Relaxed structures: P42/mnm MoO2(100) on C2/c Ta2O5(100)

2 cells of MoO2(100) on 1 of Ta2O5(100), with [010] along [010]; the film is strained by +1.8% and −1.5% in the plane and −0.1% along its normal. The learned potential PET-MAD placed the film on the substrate, for up to three pairs of terminations. DFT then relaxed up to 6 Å on each side of the interface, with the rest of the substrate held and the rest of the film rigid, and the same atoms of each slab alone.

The interface (10 Mo, 50 O and 12 Ta atoms), relaxed in r2SCAN+rVV10:
72
Lattice="4.8378 0 0 0 5.5109 0 0 0 44.8" pbc="T T F"
O 4.69 2.388 7.147
O 0.137 5.141 7.148
Ta 3.755 0.892 7.954
O 2.269 2.119 7.961
Ta 1.074 3.646 7.955
O 2.556 4.876 7.96
O 4.342 0.986 9.749
O 0.492 3.737 9.752
O 2.139 0.108 11.089
O 2.699 2.864 11.088
Ta 3.644 1.339 11.483
Ta 1.195 4.095 11.483
O 0.348 2.291 12.297
O 4.49 5.046 12.297
O 2.767 1.221 13.402
O 2.071 3.976 13.402
Ta 1.231 2.188 14.219
Ta 3.607 4.943 14.219
O 0.273 0.659 14.604
O 4.565 3.414 14.604
O 1.959 2.548 15.949
O 2.879 5.304 15.949
O 4.565 1.682 17.295
O 0.273 4.437 17.295
Ta 3.607 0.153 17.68
Ta 1.231 2.908 17.68
O 2.071 1.12 18.497
O 2.767 3.876 18.497
O 4.497 0.055 19.605
O 0.349 2.8 19.602
Ta 3.647 3.771 20.396
Ta 1.177 1.022 20.45
O 2.693 2.248 20.797
O 2.155 5.009 20.798
O 4.444 4.111 22.113
O 0.466 1.362 22.194
O 2.481 0.211 23.44
O 2.266 3.023 23.429
Ta 3.619 4.286 23.816
Ta 1.224 1.548 23.964
O 4.797 0.175 24.831
O 4.723 2.847 24.841
O 2.397 1.543 25.671
O 2.765 4.279 25.712
Mo 3.729 0.317 26.564
Mo 3.678 2.75 26.643
O 4.803 4.298 27.491
O 0.069 1.513 27.594
O 2.5 0.135 28.026
O 2.387 2.848 28.121
Mo 1.302 4.381 28.991
Mo 1.334 1.353 29.062
O 0.284 2.875 30.017
O 0.193 0.096 30.094
O 2.649 1.471 30.504
O 2.643 4.266 30.469
Mo 3.731 0.108 31.485
Mo 3.731 2.863 31.485
O 4.777 1.486 32.562
O 4.777 4.241 32.562
O 2.368 0.106 32.916
O 2.368 2.861 32.916
Mo 1.292 1.483 33.906
Mo 1.292 4.239 33.906
O 0.243 0.107 35.047
O 0.243 2.862 35.047
O 2.584 1.487 35.484
O 2.584 4.243 35.484
Mo 3.742 0.107 36.329
Mo 3.742 2.862 36.329
O 3.94 1.486 37.64
O 3.94 4.242 37.64

The strained slab of P42/mnm MoO2(100) alone (10 Mo and 20 O atoms), relaxed in r2SCAN+rVV10:
30
Lattice="4.8378 0 0 0 5.5109 0 0 0 25.6" pbc="T T F"
O 3.425 1.55 6.727
O 3.414 4.23 6.73
Mo 3.78 0.133 7.977
Mo 3.738 2.889 8.085
O 0.176 1.502 8.724
O 0.178 4.276 8.718
O 2.535 0.134 9.32
O 2.402 2.89 9.392
Mo 1.347 1.366 10.405
Mo 1.348 4.411 10.405
O 0.284 2.889 11.324
O 0.188 0.134 11.416
O 2.656 1.492 11.806
O 2.656 4.287 11.805
Mo 3.735 0.134 12.844
Mo 3.735 2.889 12.844
O 4.78 1.512 13.92
O 4.78 4.267 13.92
O 2.371 0.132 14.275
O 2.371 2.887 14.275
Mo 1.296 1.509 15.264
Mo 1.296 4.264 15.264
O 0.247 0.133 16.405
O 0.247 2.888 16.405
O 2.588 1.513 16.842
O 2.588 4.269 16.842
Mo 3.745 0.133 17.688
Mo 3.745 2.888 17.688
O 3.944 1.512 18.999
O 3.944 4.268 18.999
